Relaxed surfaces of Ca3Bi2O (Cmcm)

Miller indices refer to the conventional cell with roughly a = 3.8 Å, b = 24.6 Å, c = 7.1 Å. A slab's termination, or an adsorbate's site, needn't be the most stable one. Unless it was free, the lattice is the bulk crystal's, which may come from another functional.

A (130) slab with N added as an adsorbate (12 Bi, 18 Ca, 1 N and 6 O atoms), relaxed in RPBE with the first 25 atoms held:
37
Lattice="7.2163 0 0 0 13.7098 0 0 0 25.3312" pbc="T T F"
Bi 1.804 4.269 6.549
O 5.412 0.424 6.689
Ca 3.655 1.56 6.975
Ca 7.169 1.56 6.975
Ca 5.412 12.239 7.805
Bi 1.804 12.697 7.973
Bi 5.412 8.807 8.258
Ca 1.804 9.452 8.595
Ca 0.069 6.158 8.674
Ca 3.54 6.158 8.674
O 1.804 7.363 9.343
Bi 1.804 3.203 9.522
Bi 5.412 3.189 9.552
O 5.412 12.713 10.042
Ca 3.642 0.214 10.542
Ca 7.182 0.214 10.542
Ca 5.412 10.761 11.181
Bi 5.412 7.36 11.285
Bi 1.804 11.052 11.546
Ca 1.804 7.65 11.651
Ca 0.034 4.487 12.289
Ca 3.574 4.487 12.289
O 1.804 5.698 12.789
Bi 1.804 1.513 13.28
Bi 5.412 1.498 13.31
O 5.498 11.234 13.43
Ca 0.044 12.427 14.108
Ca 3.737 12.368 14.154
Ca 5.723 9.279 14.306
Bi 5.316 6.203 14.539
Bi 1.908 9.666 14.578
N 6.725 4.619 15.097
Ca 1.575 5.918 15.084
Ca 4.456 3.537 15.894
Ca 0.748 2.912 15.979
O 2.454 4.211 16.18
Bi 5.549 0.477 16.297

A (130) slab with N added as an adsorbate (12 Bi, 18 Ca, 1 N and 6 O atoms), relaxed in RPBE with the first 25 atoms held:
37
Lattice="7.2163 0 0 0 13.7098 0 0 0 25.3312" pbc="T T F"
Bi 1.804 4.269 6.549
O 5.412 0.424 6.689
Ca 3.655 1.56 6.975
Ca 7.169 1.56 6.975
Ca 5.412 12.239 7.805
Bi 1.804 12.697 7.973
Bi 5.412 8.807 8.258
Ca 1.804 9.452 8.595
Ca 0.069 6.158 8.674
Ca 3.54 6.158 8.674
O 1.804 7.363 9.343
Bi 1.804 3.203 9.522
Bi 5.412 3.189 9.552
O 5.412 12.713 10.042
Ca 3.642 0.214 10.542
Ca 7.182 0.214 10.542
Ca 5.412 10.761 11.181
Bi 5.412 7.36 11.285
Bi 1.804 11.052 11.546
Ca 1.804 7.65 11.651
Ca 0.034 4.487 12.289
Ca 3.574 4.487 12.289
O 1.804 5.698 12.789
Bi 1.804 1.513 13.28
Bi 5.412 1.498 13.31
O 5.411 11.12 13.495
Ca 3.635 12.306 14.022
Ca 7.19 12.304 14.02
Ca 5.416 9.017 14.248
Bi 1.803 9.676 14.597
Bi 5.411 5.825 14.754
Ca 1.81 6.232 15.021
Ca 3.641 3.328 16.073
Ca 7.176 3.348 16.091
O 1.807 4.429 16.219
Bi 5.425 0.388 16.431
N 5.409 2.294 17.219

A (130) slab with N added as an adsorbate (12 Bi, 18 Ca, 1 N and 6 O atoms), relaxed in RPBE with the first 25 atoms held:
37
Lattice="7.2163 0 0 0 13.7098 0 0 0 25.3312" pbc="T T F"
Bi 1.804 4.269 6.549
O 5.412 0.424 6.689
Ca 3.655 1.56 6.975
Ca 7.169 1.56 6.975
Ca 5.412 12.239 7.805
Bi 1.804 12.697 7.973
Bi 5.412 8.807 8.258
Ca 1.804 9.452 8.595
Ca 0.069 6.158 8.674
Ca 3.54 6.158 8.674
O 1.804 7.363 9.343
Bi 1.804 3.203 9.522
Bi 5.412 3.189 9.552
O 5.412 12.713 10.042
Ca 3.642 0.214 10.542
Ca 7.182 0.214 10.542
Ca 5.412 10.761 11.181
Bi 5.412 7.36 11.285
Bi 1.804 11.052 11.546
Ca 1.804 7.65 11.651
Ca 0.034 4.487 12.289
Ca 3.574 4.487 12.289
O 1.804 5.698 12.789
Bi 1.804 1.513 13.28
Bi 5.412 1.498 13.31
O 5.399 11.1 13.484
N 5.412 3.838 13.694
Ca 5.379 8.979 14.153
Ca 3.63 12.242 14.213
Ca 7.179 12.233 14.201
Bi 1.802 9.578 14.589
Ca 1.799 6.184 15.021
Bi 5.408 5.735 15.226
Ca 0.016 3.127 15.7
Ca 3.589 3.127 15.701
O 1.803 4.227 15.963
Bi 5.412 0.416 16.266

A (130) slab (12 Bi, 18 Ca and 6 O atoms), relaxed in RPBE with the first 25 atoms held:
36
Lattice="7.2163 0 0 0 13.7098 0 0 0 25.3312" pbc="T T F"
Bi 1.804 4.269 6.549
O 5.412 0.424 6.689
Ca 3.655 1.56 6.975
Ca 7.169 1.56 6.975
Ca 5.412 12.239 7.805
Bi 1.804 12.697 7.973
Bi 5.412 8.807 8.258
Ca 1.804 9.452 8.595
Ca 0.069 6.158 8.674
Ca 3.54 6.158 8.674
O 1.804 7.363 9.343
Bi 1.804 3.203 9.522
Bi 5.412 3.189 9.552
O 5.412 12.713 10.042
Ca 3.642 0.214 10.542
Ca 7.182 0.214 10.542
Ca 5.412 10.761 11.181
Bi 5.412 7.36 11.285
Bi 1.804 11.052 11.546
Ca 1.804 7.65 11.651
Ca 0.034 4.487 12.289
Ca 3.574 4.487 12.289
O 1.804 5.698 12.789
Bi 1.804 1.513 13.28
Bi 5.412 1.498 13.31
O 5.411 11.057 13.488
Ca 5.414 8.968 14.235
Ca 3.676 12.262 14.163
Ca 7.147 12.264 14.161
Bi 1.801 9.609 14.57
Bi 5.415 5.715 14.858
Ca 1.8 6.17 15.027
Ca 0.048 3.133 15.855
Ca 3.564 3.137 15.854
O 1.805 4.271 16.138
Bi 5.409 0.428 16.296

A (150) slab with N added as an adsorbate (12 Bi, 18 Ca, 1 N and 6 O atoms), relaxed in RPBE with the first 23 atoms held:
37
Lattice="7.2163 0 0 0 15.6606 0 0 0 22.556" pbc="T T F"
O 5.412 2.633 6.515
Bi 5.412 12.471 6.818
Ca 5.412 0.507 6.989
Ca 3.687 3.778 6.952
Ca 7.137 3.778 6.952
Ca 0.033 9.745 7.039
Ca 3.576 9.745 7.039
Bi 1.804 6.743 7.117
Bi 1.804 0.866 7.201
Bi 5.412 6.736 7.194
Ca 1.804 13.087 7.254
O 1.804 10.875 7.682
O 5.412 0.411 9.262
Bi 5.412 10.584 9.683
Ca 3.645 1.551 9.978
Ca 7.18 1.551 9.978
Bi 1.804 4.577 10.017
Bi 5.412 4.569 10.039
Ca 5.412 13.964 9.984
Ca 0.037 7.595 10.078
Ca 3.571 7.595 10.078
Ca 1.804 10.843 10.072
Bi 1.804 14.223 10.373
O 1.784 8.743 10.73
O 5.305 14.117 12.351
N 4.054 7.134 12.669
Bi 5.47 8.866 12.655
Bi 1.595 2.389 12.848
Ca 5.072 11.981 12.839
Bi 5.261 2.531 12.907
Ca 2.014 8.466 13.011
Ca 3.523 15.232 12.997
Ca 7.111 15.156 12.998
Ca 6.274 5.869 13.137
Ca 2.773 5.353 13.171
Bi 1.707 12.437 13.267
O 1.045 6.56 13.528

A (150) slab with N added as an adsorbate (12 Bi, 18 Ca, 1 N and 6 O atoms), relaxed in RPBE with the first 23 atoms held:
37
Lattice="7.2163 0 0 0 15.6606 0 0 0 22.556" pbc="T T F"
O 5.412 2.633 6.515
Bi 5.412 12.471 6.818
Ca 5.412 0.507 6.989
Ca 3.687 3.778 6.952
Ca 7.137 3.778 6.952
Ca 0.033 9.745 7.039
Ca 3.576 9.745 7.039
Bi 1.804 6.743 7.117
Bi 1.804 0.866 7.201
Bi 5.412 6.736 7.194
Ca 1.804 13.087 7.254
O 1.804 10.875 7.682
O 5.412 0.411 9.262
Bi 5.412 10.584 9.683
Ca 3.645 1.551 9.978
Ca 7.18 1.551 9.978
Bi 1.804 4.577 10.017
Bi 5.412 4.569 10.039
Ca 5.412 13.964 9.984
Ca 0.037 7.595 10.078
Ca 3.571 7.595 10.078
Ca 1.804 10.843 10.072
Bi 1.804 14.223 10.373
O 1.804 8.744 10.825
O 5.419 13.901 12.433
Bi 1.805 2.565 12.749
Ca 5.424 11.754 12.799
Bi 5.414 2.537 12.897
Bi 5.412 8.288 12.854
Ca 1.806 8.637 13.098
Ca 3.581 15.064 13.145
Ca 0.067 5.425 13.174
Ca 3.544 5.424 13.175
Bi 1.811 12.244 13.186
Ca 0.04 15.064 13.15
O 1.806 6.548 13.611
N 1.813 14.147 14.196

A (150) slab (12 Bi, 18 Ca and 6 O atoms), relaxed in RPBE with the first 23 atoms held:
36
Lattice="7.2163 0 0 0 15.6606 0 0 0 22.556" pbc="T T F"
O 5.412 2.633 6.515
Bi 5.412 12.471 6.818
Ca 5.412 0.507 6.989
Ca 3.687 3.778 6.952
Ca 7.137 3.778 6.952
Ca 0.033 9.745 7.039
Ca 3.576 9.745 7.039
Bi 1.804 6.743 7.117
Bi 1.804 0.866 7.201
Bi 5.412 6.736 7.194
Ca 1.804 13.087 7.254
O 1.804 10.875 7.682
O 5.412 0.411 9.262
Bi 5.412 10.584 9.683
Ca 3.645 1.551 9.978
Ca 7.18 1.551 9.978
Bi 1.804 4.577 10.017
Bi 5.412 4.569 10.039
Ca 5.412 13.964 9.984
Ca 0.037 7.595 10.078
Ca 3.571 7.595 10.078
Ca 1.804 10.843 10.072
Bi 1.804 14.223 10.373
O 1.804 8.731 10.791
O 5.411 13.915 12.374
Ca 5.409 11.708 12.801
Bi 1.8 2.356 12.93
Bi 5.409 8.261 12.859
Bi 5.409 2.355 12.997
Ca 3.64 15.047 13.025
Ca 7.183 15.046 13.025
Ca 0.074 5.331 13.104
Ca 3.521 5.33 13.107
Ca 1.8 8.615 13.066
Bi 1.805 12.317 13.23
O 1.798 6.486 13.53

A (130) slab with H added as an adsorbate (12 Bi, 18 Ca, 1 H and 6 O atoms), relaxed in RPBE with the first 25 atoms held:
37
Lattice="7.2163 0 0 0 13.7098 0 0 0 25.3312" pbc="T T F"
Bi 1.804 4.269 6.549
O 5.412 0.424 6.689
Ca 3.655 1.56 6.975
Ca 7.169 1.56 6.975
Ca 5.412 12.239 7.805
Bi 1.804 12.697 7.973
Bi 5.412 8.807 8.258
Ca 1.804 9.452 8.595
Ca 0.069 6.158 8.674
Ca 3.54 6.158 8.674
O 1.804 7.363 9.343
Bi 1.804 3.203 9.522
Bi 5.412 3.189 9.552
O 5.412 12.713 10.042
Ca 3.642 0.214 10.542
Ca 7.182 0.214 10.542
Ca 5.412 10.761 11.181
Bi 5.412 7.36 11.285
Bi 1.804 11.052 11.546
Ca 1.804 7.65 11.651
Ca 0.034 4.487 12.289
Ca 3.574 4.487 12.289
O 1.804 5.698 12.789
Bi 1.804 1.513 13.28
Bi 5.412 1.498 13.31
O 5.412 11.022 13.511
Ca 5.412 8.922 14.228
Ca 3.681 12.225 14.185
Ca 7.143 12.225 14.185
Bi 1.804 9.544 14.605
Ca 1.804 6.23 14.942
Bi 5.412 5.636 14.995
Ca 3.615 2.938 15.767
Ca 7.209 2.938 15.767
Bi 5.412 0.35 16.366
O 1.804 4.202 16.495
H 1.804 4.525 17.411

A (130) slab with H added as an adsorbate (12 Bi, 18 Ca, 1 H and 6 O atoms), relaxed in RPBE with the first 25 atoms held:
37
Lattice="7.2163 0 0 0 13.7098 0 0 0 25.3312" pbc="T T F"
Bi 1.804 4.269 6.549
O 5.412 0.424 6.689
Ca 3.655 1.56 6.975
Ca 7.169 1.56 6.975
Ca 5.412 12.239 7.805
Bi 1.804 12.697 7.973
Bi 5.412 8.807 8.258
Ca 1.804 9.452 8.595
Ca 0.069 6.158 8.674
Ca 3.54 6.158 8.674
O 1.804 7.363 9.343
Bi 1.804 3.203 9.522
Bi 5.412 3.189 9.552
O 5.412 12.713 10.042
Ca 3.642 0.214 10.542
Ca 7.182 0.214 10.542
Ca 5.412 10.761 11.181
Bi 5.412 7.36 11.285
Bi 1.804 11.052 11.546
Ca 1.804 7.65 11.651
Ca 0.034 4.487 12.289
Ca 3.574 4.487 12.289
O 1.804 5.698 12.789
Bi 1.804 1.513 13.28
Bi 5.412 1.498 13.31
O 5.422 11.048 13.492
Ca 3.657 12.214 14.05
Ca 7.147 12.255 14.13
Ca 5.422 8.944 14.233
Bi 1.793 9.618 14.608
Bi 5.427 5.734 14.887
Ca 1.754 6.207 15.018
Ca 0.048 3.139 15.814
Ca 3.57 3.258 15.806
O 1.776 4.295 16.136
Bi 5.241 0.387 16.458
H 7.093 0.516 16.459

A (130) slab with OH added as an adsorbate (12 Bi, 18 Ca, 1 H and 7 O atoms), relaxed in RPBE with the first 25 atoms held:
38
Lattice="7.2163 0 0 0 13.7098 0 0 0 25.3312" pbc="T T F"
Bi 1.804 4.269 6.549
O 5.412 0.424 6.689
Ca 3.655 1.56 6.975
Ca 7.169 1.56 6.975
Ca 5.412 12.239 7.805
Bi 1.804 12.697 7.973
Bi 5.412 8.807 8.258
Ca 1.804 9.452 8.595
Ca 0.069 6.158 8.674
Ca 3.54 6.158 8.674
O 1.804 7.363 9.343
Bi 1.804 3.203 9.522
Bi 5.412 3.189 9.552
O 5.412 12.713 10.042
Ca 3.642 0.214 10.542
Ca 7.182 0.214 10.542
Ca 5.412 10.761 11.181
Bi 5.412 7.36 11.285
Bi 1.804 11.052 11.546
Ca 1.804 7.65 11.651
Ca 0.034 4.487 12.289
Ca 3.574 4.487 12.289
O 1.804 5.698 12.789
Bi 1.804 1.513 13.28
Bi 5.412 1.498 13.31
O 5.412 11.077 13.457
Ca 3.666 12.271 14.121
Ca 7.158 12.271 14.121
Ca 5.412 9.001 14.23
Bi 1.804 9.627 14.566
Bi 5.412 5.782 14.687
Ca 1.804 6.173 15.02
Bi 5.412 0.46 16.184
O 1.804 4.429 16.343
Ca 3.706 3.447 16.468
Ca 7.119 3.447 16.468
O 5.412 3.843 17.894
H 5.412 4.539 18.566

A (130) slab with OH added as an adsorbate (12 Bi, 18 Ca, 1 H and 7 O atoms), relaxed in RPBE with the first 25 atoms held:
38
Lattice="7.2163 0 0 0 13.7098 0 0 0 25.3312" pbc="T T F"
Bi 1.804 4.269 6.549
O 5.412 0.424 6.689
Ca 3.655 1.56 6.975
Ca 7.169 1.56 6.975
Ca 5.412 12.239 7.805
Bi 1.804 12.697 7.973
Bi 5.412 8.807 8.258
Ca 1.804 9.452 8.595
Ca 0.069 6.158 8.674
Ca 3.54 6.158 8.674
O 1.804 7.363 9.343
Bi 1.804 3.203 9.522
Bi 5.412 3.189 9.552
O 5.412 12.713 10.042
Ca 3.642 0.214 10.542
Ca 7.182 0.214 10.542
Ca 5.412 10.761 11.181
Bi 5.412 7.36 11.285
Bi 1.804 11.052 11.546
Ca 1.804 7.65 11.651
Ca 0.034 4.487 12.289
Ca 3.574 4.487 12.289
O 1.804 5.698 12.789
Bi 1.804 1.513 13.28
Bi 5.412 1.498 13.31
O 5.411 11.133 13.322
Ca 5.415 9.11 14.39
Bi 1.803 9.558 14.447
Ca 3.812 12.059 14.534
Ca 7.014 12.061 14.528
Bi 5.413 5.786 14.79
Ca 1.806 6.254 14.993
Ca 3.56 3.269 15.846
Ca 0.047 3.276 15.853
O 5.416 10.82 15.911
O 1.806 4.397 16.152
Bi 5.417 0.681 16.337
H 5.419 10.833 16.879

A (150) slab with H added as an adsorbate (12 Bi, 18 Ca, 1 H and 6 O atoms), relaxed in RPBE with the first 23 atoms held:
37
Lattice="7.2163 0 0 0 15.6606 0 0 0 22.556" pbc="T T F"
O 5.412 2.633 6.515
Bi 5.412 12.471 6.818
Ca 5.412 0.507 6.989
Ca 3.687 3.778 6.952
Ca 7.137 3.778 6.952
Ca 0.033 9.745 7.039
Ca 3.576 9.745 7.039
Bi 1.804 6.743 7.117
Bi 1.804 0.866 7.201
Bi 5.412 6.736 7.194
Ca 1.804 13.087 7.254
O 1.804 10.875 7.682
O 5.412 0.411 9.262
Bi 5.412 10.584 9.683
Ca 3.645 1.551 9.978
Ca 7.18 1.551 9.978
Bi 1.804 4.577 10.017
Bi 5.412 4.569 10.039
Ca 5.412 13.964 9.984
Ca 0.037 7.595 10.078
Ca 3.571 7.595 10.078
Ca 1.804 10.843 10.072
Bi 1.804 14.223 10.373
O 1.804 8.725 10.779
O 5.414 13.875 12.249
Bi 1.806 2.517 12.829
Bi 5.415 2.596 12.799
Bi 5.41 8.284 12.843
Ca 5.406 11.728 12.784
Ca 1.802 8.719 13.057
Ca 0.072 5.465 13.173
Ca 3.536 5.465 13.175
Bi 1.808 12.323 13.176
Ca 3.772 15.004 13.231
Ca 7.058 14.999 13.23
O 1.803 6.602 13.573
H 5.416 15.303 14.679

A (150) slab with H added as an adsorbate (12 Bi, 18 Ca, 1 H and 6 O atoms), relaxed in RPBE with the first 23 atoms held:
37
Lattice="7.2163 0 0 0 15.6606 0 0 0 22.556" pbc="T T F"
O 5.412 2.633 6.515
Bi 5.412 12.471 6.818
Ca 5.412 0.507 6.989
Ca 3.687 3.778 6.952
Ca 7.137 3.778 6.952
Ca 0.033 9.745 7.039
Ca 3.576 9.745 7.039
Bi 1.804 6.743 7.117
Bi 1.804 0.866 7.201
Bi 5.412 6.736 7.194
Ca 1.804 13.087 7.254
O 1.804 10.875 7.682
O 5.412 0.411 9.262
Bi 5.412 10.584 9.683
Ca 3.645 1.551 9.978
Ca 7.18 1.551 9.978
Bi 1.804 4.577 10.017
Bi 5.412 4.569 10.039
Ca 5.412 13.964 9.984
Ca 0.037 7.595 10.078
Ca 3.571 7.595 10.078
Ca 1.804 10.843 10.072
Bi 1.804 14.223 10.373
O 1.804 8.716 10.853
O 5.412 13.819 12.379
Ca 5.412 11.63 12.79
Ca 0.036 4.998 12.947
Ca 3.573 4.998 12.947
Bi 5.412 8.064 12.922
Ca 1.804 8.646 13.043
Ca 3.641 14.947 13.073
Ca 7.183 14.947 13.073
Bi 1.804 2.135 13.159
Bi 5.412 2.162 13.165
Bi 1.804 12.188 13.237
O 1.804 6.295 13.823
H 1.804 6.285 14.797

A (150) slab with OH added as an adsorbate (12 Bi, 18 Ca, 1 H and 7 O atoms), relaxed in RPBE with the first 23 atoms held:
38
Lattice="7.2163 0 0 0 15.6606 0 0 0 22.556" pbc="T T F"
O 5.412 2.633 6.515
Bi 5.412 12.471 6.818
Ca 5.412 0.507 6.989
Ca 3.687 3.778 6.952
Ca 7.137 3.778 6.952
Ca 0.033 9.745 7.039
Ca 3.576 9.745 7.039
Bi 1.804 6.743 7.117
Bi 1.804 0.866 7.201
Bi 5.412 6.736 7.194
Ca 1.804 13.087 7.254
O 1.804 10.875 7.682
O 5.412 0.411 9.262
Bi 5.412 10.584 9.683
Ca 3.645 1.551 9.978
Ca 7.18 1.551 9.978
Bi 1.804 4.577 10.017
Bi 5.412 4.569 10.039
Ca 5.412 13.964 9.984
Ca 0.037 7.595 10.078
Ca 3.571 7.595 10.078
Ca 1.804 10.843 10.072
Bi 1.804 14.223 10.373
O 1.804 8.723 10.778
O 5.412 13.868 12.236
Bi 1.804 2.536 12.841
Bi 5.412 2.628 12.785
Bi 5.412 8.295 12.841
Ca 5.412 11.731 12.789
Ca 1.804 8.734 13.055
Ca 0.073 5.484 13.182
Ca 3.535 5.484 13.182
Bi 1.804 12.314 13.167
Ca 3.777 14.972 13.267
Ca 7.047 14.972 13.267
O 1.804 6.621 13.588
O 5.412 15.135 14.81
H 5.412 15.639 15.635

A (150) slab (16 Bi, 24 Ca and 8 O atoms), relaxed in r2SCAN+rVV10:
48
Lattice="7.0247 0 0 0 15.2786 0 0 0 25.3128" pbc="T T F"
O 5.268 2.608 7.928
Bi 5.268 12.282 7.998
Ca 5.268 0.459 8.133
Ca 3.563 3.765 8.212
Ca 6.974 3.765 8.212
Bi 1.756 6.678 8.22
Bi 5.268 6.667 8.223
Ca 0.006 9.63 8.237
Ca 3.506 9.63 8.237
Bi 1.756 1.013 8.269
Ca 1.756 12.907 8.515
O 1.756 10.698 8.926
O 5.268 0.314 10.382
Ca 3.515 1.373 11.039
Ca 7.022 1.373 11.039
Bi 5.268 10.197 10.973
Ca 0.044 7.33 11.114
Ca 3.469 7.33 11.114
Ca 5.268 13.504 11.146
Ca 1.756 10.552 11.227
Bi 1.756 4.348 11.391
Bi 5.268 4.326 11.369
Bi 1.756 13.84 11.617
O 1.756 8.42 11.895
O 5.268 13.557 13.418
Bi 5.268 8.138 13.696
Bi 1.756 2.373 13.944
Bi 5.268 2.352 13.922
Ca 5.268 11.426 14.085
Ca 1.756 8.474 14.167
Ca 3.556 14.648 14.199
Ca 6.981 14.648 14.199
Ca 0.002 5.327 14.273
Ca 3.51 5.327 14.273
Bi 1.756 11.781 14.339
O 1.756 6.385 14.931
O 5.268 11.28 16.387
Ca 5.268 9.071 16.798
Bi 5.268 5.687 17.043
Bi 1.756 0.032 17.09
Bi 5.268 0.021 17.093
Ca 0.051 2.934 17.1
Ca 3.461 2.934 17.1
Ca 3.519 12.348 17.076
Ca 7.018 12.348 17.076
Ca 1.756 6.241 17.18
Bi 1.756 9.696 17.315
O 1.756 4.091 17.385

A (150) slab (24 Bi, 36 Ca and 12 O atoms), relaxed in r2SCAN+rVV10:
72
Lattice="7.0247 0 0 0 15.2786 0 0 0 31.1986" pbc="T T F"
O 5.268 2.582 7.858
Bi 5.268 12.219 8.087
Ca 5.268 0.46 8.219
Ca 3.571 3.73 8.23
Ca 6.966 3.73 8.23
Bi 5.268 6.637 8.207
Bi 1.756 6.653 8.19
Ca 0.019 9.552 8.197
Ca 3.493 9.552 8.197
Bi 1.756 0.902 8.427
Ca 1.756 12.845 8.501
O 1.756 10.647 8.891
O 5.268 0.367 10.462
Bi 5.268 10.277 10.871
Ca 0.033 7.361 11.114
Ca 3.479 7.361 11.114
Ca 3.53 1.448 11.151
Ca 7.007 1.448 11.151
Ca 1.756 10.544 11.204
Ca 5.268 13.554 11.207
Bi 1.756 4.411 11.311
Bi 5.268 4.375 11.273
Bi 1.756 13.866 11.602
O 1.756 8.438 11.907
O 5.268 13.543 13.463
Bi 5.268 8.055 13.791
Bi 1.756 2.324 14.049
Bi 5.268 2.269 14.029
Ca 0.009 5.277 14.123
Ca 3.503 5.277 14.123
Ca 5.268 11.359 14.061
Ca 1.756 8.438 14.185
Bi 1.756 11.847 14.233
Ca 3.562 14.62 14.255
Ca 6.975 14.62 14.255
O 1.756 6.293 14.897
O 5.268 11.218 16.302
Ca 0.049 2.891 16.943
Ca 3.463 2.891 16.943
Bi 5.268 5.665 16.966
Ca 5.268 9.073 17.014
Ca 1.756 6.153 17.137
Ca 3.522 12.235 17.075
Ca 7.015 12.235 17.075
Bi 5.268 15.187 17.15
Bi 1.756 15.242 17.17
Bi 1.756 9.457 17.408
O 1.756 3.969 17.735
O 5.268 9.074 19.292
Bi 5.268 3.645 19.597
Bi 1.756 13.137 19.925
Bi 5.268 13.101 19.887
Ca 0.018 0.785 20.047
Ca 3.495 0.785 20.047
Ca 1.756 3.957 19.991
Ca 5.268 6.968 19.994
Ca 3.545 10.15 20.085
Ca 6.992 10.15 20.085
Bi 1.756 7.234 20.327
O 1.756 1.866 20.737
O 5.268 6.865 22.307
Ca 5.268 4.667 22.697
Bi 5.268 1.331 22.771
Ca 1.756 1.773 22.98
Ca 3.532 7.96 23.001
Ca 7.005 7.96 23.001
Bi 1.756 10.875 22.991
Bi 5.268 10.859 23.008
Ca 0.058 13.782 22.968
Ca 3.454 13.782 22.968
Bi 1.756 5.293 23.111
O 1.756 14.929 23.341

A (010) slab (4 Bi, 6 Ca and 2 O atoms), relaxed in r2SCAN+rVV10:
12
Lattice="3.6942 0 0 0 7.0247 0 0 0 24.9199" pbc="T T F"
Ca 0 5.268 7.699
Bi 0 1.756 7.938
O 1.847 5.268 8.839
Ca 1.847 0.018 10.18
Ca 1.847 3.495 10.18
Bi 0 5.268 12.395
Bi 0 1.756 12.525
Ca 1.847 3.53 14.74
Ca 1.847 7.007 14.74
O 1.847 1.756 16.081
Bi 0 5.268 16.982
Ca 0 1.756 17.221

A (131) slab (16 Bi, 24 Ca and 8 O atoms), relaxed in r2SCAN+rVV10:
48
Lattice="7.9368 0 0 2.5792 13.1223 0 0 0 25.9141" pbc="T T F"
Ca 8.148 12.016 7.438
Bi 5.932 9.651 7.594
Bi 8.088 1.327 7.865
Ca 2.421 3.965 7.875
O 9.577 10.626 7.995
Ca 5.332 6.725 8.397
Ca 3.504 11.405 8.542
O 4.147 4.893 8.805
Bi 3.278 0.998 8.916
Ca 8.886 8.814 8.912
Ca 5.727 3.369 9.161
Bi 8.15 5.602 9.359
Bi 6.461 0.3 10.51
Bi 4.123 8.66 10.642
Ca 6.558 10.953 10.553
Ca 0.838 2.688 10.873
O 8.087 9.451 10.929
Ca 3.241 5.439 10.975
Ca 7.259 7.624 11.921
O 2.406 3.651 12.007
Ca 9.666 10.444 12.003
Ca 3.927 2.103 12.176
Bi 4.181 12.775 12.318
Bi 6.286 4.374 12.415
Bi 2.511 7.526 13.499
Bi 7.194 12.248 13.596
Ca 4.87 9.798 13.738
Ca 7.067 1.457 13.911
O 6.39 8.249 13.907
Ca 1.538 4.276 13.993
Ca 5.556 6.462 14.939
O 0.709 2.449 14.985
Ca 7.959 9.212 15.041
Bi 4.673 3.24 15.272
Ca 2.239 0.947 15.361
Bi 2.335 11.6 15.405
Bi 8.583 6.298 16.555
Ca 3.07 8.531 16.753
Ca 7.847 3.086 17.002
Bi 5.519 10.902 16.998
O 4.649 7.007 17.109
Ca 5.292 0.495 17.372
Ca 3.465 5.176 17.517
O 7.156 1.274 17.919
Ca 6.376 7.935 18.039
Bi 8.646 10.573 18.049
Bi 2.865 2.249 18.32
Ca 3.228 13.007 18.476

A (172) slab (24 Bi, 36 Ca and 12 O atoms), relaxed in r2SCAN+rVV10:
72
Lattice="10.1948 0 0 -0.8243 15.0835 0 0 0 28.6537" pbc="T T F"
Ca 4.51 10.161 7.59
Bi 4.593 6.889 8.196
Bi 2.092 11.717 8.727
Ca 4.269 3.717 8.909
O 5.954 10.507 9.103
O 4.956 1.721 9.179
Ca 7.439 12.072 9.418
Ca 3.361 14.779 9.438
Ca 6.982 8.608 9.494
Ca 1.926 8.607 9.613
Bi 8.332 15.038 9.745
Bi 6.901 5.348 9.997
Ca 6.759 2.01 10.352
Bi 1.63 5.083 10.401
Ca 1.413 1.836 10.932
Bi 9.506 10.119 10.86
Ca 4.379 10.742 11.04
O 2.729 0.096 11.072
O 3.068 8.923 11.405
Ca 0.672 13.285 11.383
Ca 4.267 7.13 11.592
Bi 5.842 13.835 11.58
Ca 9.412 6.974 11.699
Bi 9.113 3.746 12.296
Bi 4.021 3.766 12.283
Bi 6.936 8.908 12.733
Ca 3.995 0.461 12.826
Ca 9.167 0.334 12.998
Ca 1.766 9.208 13.223
O -0.65 13.599 13.218
O 0.399 7.399 13.458
Ca 8.213 11.829 13.496
Ca 1.592 5.609 13.738
Ca 6.633 5.676 13.679
Bi 3.11 12.293 13.689
Bi 6.57 2.356 14.202
Bi 1.462 2.154 14.452
Ca 5.616 13.985 14.916
Bi 4.097 7.301 14.965
Ca 0.574 13.918 14.975
Ca 9.189 7.765 15.158
O 6.809 12.195 15.196
O 7.857 5.995 15.435
Ca 5.442 10.386 15.431
Ca 9.06 4.176 15.655
Ca 4.036 4.049 15.827
Bi 0.271 10.686 15.921
Bi 4.011 0.745 16.371
Bi 9.114 0.764 16.358
Ca 7.99 12.62 16.954
Bi 1.366 5.759 17.074
Ca 2.941 12.464 17.062
O 4.139 10.671 17.249
Ca 6.536 6.309 17.271
O 5.303 4.414 17.582
Ca 2.829 8.852 17.614
Ca 6.619 2.674 17.722
Bi 7.896 9.475 17.793
Ca 1.273 2.501 18.301
Bi 5.577 14.511 18.252
Bi 0.307 14.246 18.657
Bi 9.07 4.556 18.909
Ca 5.282 10.987 19.04
Ca 3.847 4.815 19.215
Ca -0.231 7.522 19.236
Ca 0.225 10.986 19.16
O 3.076 2.789 19.475
O 1.254 9.087 19.551
Ca 3.762 0.793 19.745
Bi 5.116 7.877 19.927
Bi 2.615 12.705 20.458
Ca 2.698 9.433 21.064

A (151) slab (16 Bi, 24 Ca and 8 O atoms), relaxed in r2SCAN+rVV10:
48
Lattice="7.9368 0 0 -3.6381 14.6614 0 0 0 25.9598" pbc="T T F"
Ca -1.769 8.067 7.59
Bi 1.302 13.886 8.419
Bi -1.124 5.009 8.479
Ca 0.96 10.759 8.504
O -0.2 8.9 8.746
Ca 7.141 1.737 8.869
Bi 3.817 9.43 8.972
Ca 1.291 7.332 9.069
O 0.645 0.24 9.183
Ca 4.399 12.831 9.409
Bi 1.728 4.109 9.631
Ca 2.562 0.911 9.738
Ca 4.277 6.43 10.455
Bi -0.288 12.345 10.942
Ca -1.227 9.051 10.964
Bi 4.838 3.118 11.156
O 3.64 12.877 11.527
Ca 2.139 14.453 11.535
Ca -0.636 5.578 11.75
O 5.796 7.153 11.784
Ca 2.846 10.861 12.129
Bi 1.758 7.695 12.26
Bi 0.148 2.215 12.466
Ca -2.691 13.629 12.764
Ca 2.492 4.678 13.196
Bi 3.291 1.431 13.494
Bi -1.957 10.612 13.7
Ca 4.891 7.446 13.831
O 1.941 11.155 14.176
Ca 0.436 12.729 14.21
Ca 5.599 3.854 14.425
O 4.098 5.43 14.433
Bi 6.538 0.528 14.804
Bi 0.089 5.962 15.018
Ca 1.028 9.256 14.996
Ca 3.46 11.878 15.505
Ca 0.877 2.735 16.222
Bi -1.927 14.198 16.329
Ca 3.339 5.476 16.551
O 2.793 3.406 16.777
Ca -1.49 10.975 16.891
Bi 3.92 8.877 16.988
Ca 4.235 1.909 17.091
O 0.001 9.407 17.214
Bi 6.435 4.422 17.541
Ca -1.159 7.548 17.456
Bi 0.924 13.299 17.481
Ca 1.57 10.241 18.37
